Relaxed point defects in SrTiO3 (I4/mcm)

Each is one defect in a periodic cell, named by the atoms that it adds and removes. Nearby atoms may have rearranged, and its site needn't be the most stable one. Unless it was free, the lattice is the bulk crystal's, which may come from another functional.

Al in place of one Ti atom (AlO36Sr12Ti11, charge +1), loosely relaxed in r2SCAN:
60
Lattice="8.2772 -2.7591 -3.9134 2.7591 8.2772 -3.9134 8.2772 2.7591 3.9134" pbc="T T T"
Sr 11.033 2.803 -5.892
Sr 8.265 5.502 -5.855
O 10.919 5.523 -5.884
Sr 13.878 5.514 -5.779
Ti 11.021 5.505 -4.004
O 9.499 1.147 -3.912
O 6.802 1.474 -3.935
O 12.29 1.489 -3.914
Ti 8.32 2.674 -3.873
O 9.729 4.023 -3.877
O 6.92 4.206 -3.911
O 12.465 4.214 -3.926
Ti 5.615 5.485 -3.91
Ti 16.6 5.552 -3.883
O 9.587 6.837 -3.874
O 15.124 6.866 -3.885
O 17.89 6.95 -3.914
O 6.841 6.974 -3.923
O 12.345 6.956 -3.901
O 4.128 7.21 -3.932
Ti 8.283 8.274 -3.895
Ti 13.776 8.262 -3.92
O 10.961 -0.098 -2.004
O 5.513 -0.022 -1.975
Sr 5.567 2.73 -1.976
O 8.264 2.742 -1.972
O 13.8 2.764 -1.978
Sr 13.781 5.522 -1.959
O 5.486 5.576 -1.973
O 8.266 8.3 -1.952
Sr 11.022 8.259 -1.981
O 13.781 8.318 -1.955
Sr 8.258 0.007 -1.888
O 2.69 2.694 -1.911
Sr 11.048 2.803 -1.91
Sr 8.316 5.496 -1.949
O 11.037 5.533 -1.93
O 16.562 5.522 -1.944
O 12.471 1.338 -0.06
O 6.8 4.084 -0.056
Al 16.329 0.005 -0.009
O 1.568 0.473 -0.006
O 6.961 1.309 -0.034
O 9.709 1.442 -0.002
O 4.234 1.487 -0.014
O 15.314 1.495 -0.01
Ti 13.847 2.745 -0.007
Ti 2.891 2.847 -0.015
O 9.596 4.197 -0.014
O 12.389 4.16 0
Ti 11.033 5.524 -0.029
Ti 5.57 5.576 -0.005
O 6.94 6.858 0.007
O 9.66 6.932 0.01
O 12.356 7.049 0.028
Ti 8.266 2.755 0.089
Sr 11.114 2.753 1.854
Sr 8.278 5.538 1.9
Sr 5.517 2.757 1.953
O 8.154 2.777 1.962

Al in place of one Ti atom (AlO78Sr26Ti25, charge -1), relaxed in r2SCAN:
130
Lattice="11.0363 5.5182 0 8.2772 -8.2772 -3.9134 -2.7591 -2.7591 -11.7402" pbc="T T T"
Sr 5.517 -8.299 -13.709
O 8.276 -8.282 -13.699
O 5.516 -5.517 -13.698
Sr 8.277 -5.533 -13.702
O 11.035 -5.514 -13.694
Sr 13.813 -5.516 -13.716
Sr 11.047 -2.752 -13.698
O 13.799 -2.761 -13.696
O 6.798 -9.558 -11.742
Ti 8.279 -8.28 -11.719
O 4.24 -6.997 -11.739
O 9.762 -7.001 -11.746
O 7 -6.799 -11.743
O 12.52 -6.796 -11.745
Ti 5.521 -5.521 -11.743
Ti 11.042 -5.521 -11.741
O 4.049 -4.236 -11.741
O 9.563 -4.237 -11.738
O 15.078 -4.241 -11.742
O 1.297 -4.057 -11.738
O 6.803 -4.046 -11.743
O 12.319 -4.043 -11.736
Ti 8.279 -2.763 -11.741
Ti 2.776 -2.749 -11.742
Ti 13.783 -2.744 -11.74
O 4.218 -1.468 -11.743
O 9.741 -1.467 -11.74
O 1.458 -1.303 -11.742
O 6.984 -1.299 -11.741
O 12.513 -1.295 -11.741
Ti 5.564 0.049 -11.749
Ti 10.994 0.05 -11.74
O 9.567 1.325 -11.74
O 6.844 1.471 -11.741
Sr 5.527 -8.289 -9.786
O 8.279 -8.278 -9.79
Sr 2.75 -5.514 -9.794
O 5.521 -5.522 -9.786
Sr 8.28 -5.53 -9.775
O 11.037 -5.524 -9.782
Sr 13.805 -5.515 -9.795
Sr -0.02 -2.756 -9.801
O 2.76 -2.763 -9.784
O 8.276 -2.761 -9.783
O 13.8 -2.761 -9.78
Sr 5.518 -2.749 -9.795
Sr 11.036 -2.747 -9.791
Sr 2.756 -0.002 -9.799
O 5.52 -0.002 -9.783
Sr 8.278 0.023 -9.804
O 11.037 -0.003 -9.78
O 8.277 2.758 -9.808
Ti 8.271 2.763 -7.894
Ti 8.283 -8.283 -7.759
O 6.793 -6.999 -7.826
O 9.557 -6.793 -7.823
Ti 5.519 -5.521 -7.83
Ti 11.04 -5.516 -7.823
O 1.486 -4.247 -7.826
O 7.003 -4.244 -7.825
O 12.524 -4.243 -7.826
O 4.244 -4.034 -7.828
O 9.763 -4.033 -7.83
O 15.277 -4.032 -7.823
Ti 2.757 -2.762 -7.829
Ti 8.277 -2.76 -7.827
Ti 13.797 -2.757 -7.825
O 1.277 -1.487 -7.831
O 6.791 -1.486 -7.824
O 12.31 -1.486 -7.825
O 4.03 -1.276 -7.828
O 9.552 -1.275 -7.828
O 15.068 -1.272 -7.828
Ti 5.514 -0.003 -7.83
Ti 11.035 0.002 -7.823
O 6.997 1.274 -7.83
O 9.761 1.48 -7.827
O 5.518 -5.516 -5.874
O 11.035 -5.517 -5.871
Sr 13.798 -5.516 -5.854
O 2.754 -2.759 -5.873
Sr 5.518 -2.772 -5.862
O 8.278 -2.758 -5.87
Sr 11.036 -2.77 -5.859
O 13.794 -2.756 -5.87
Sr 16.574 -2.763 -5.852
Sr 2.75 -0.004 -5.858
O 5.517 0.005 -5.871
Sr 8.275 0.012 -5.878
O 11.033 0.002 -5.867
Sr 13.804 -0.005 -5.859
O 8.275 2.759 -5.863
Sr 11.027 2.769 -5.867
O 8.277 -8.278 -5.844
Sr 8.277 -5.542 -5.849
O 9.71 -6.99 -3.911
O 6.987 -6.844 -3.913
Ti 5.559 -5.569 -3.913
Ti 10.99 -5.568 -3.904
O 4.041 -4.224 -3.912
O 9.57 -4.219 -3.912
O 15.097 -4.216 -3.911
O 6.812 -4.052 -3.913
O 12.336 -4.051 -3.911
Ti 2.771 -2.775 -3.913
Ti 8.275 -2.756 -3.912
Ti 13.779 -2.77 -3.911
O 4.235 -1.475 -3.917
O 9.751 -1.473 -3.911
O 15.257 -1.462 -3.915
O 1.476 -1.278 -3.911
O 6.991 -1.282 -3.916
O 12.505 -1.283 -3.912
Ti 5.512 0.002 -3.913
Ti 11.033 0.002 -3.91
O 4.034 1.277 -3.909
O 9.554 1.28 -3.91
O 6.792 1.481 -3.907
O 12.314 1.477 -3.913
Ti 8.275 2.761 -3.934
O 9.756 4.039 -3.911
O 2.755 -2.758 -1.957
Sr 5.508 -2.767 -1.955
O 5.519 -0.005 -1.96
Sr 8.277 0.014 -1.951
O 11.038 -0.001 -1.955
O 8.278 2.762 -1.954
Sr 2.741 -0.003 -1.937
Sr 11.037 2.781 -1.944
Al 0 0 0.001
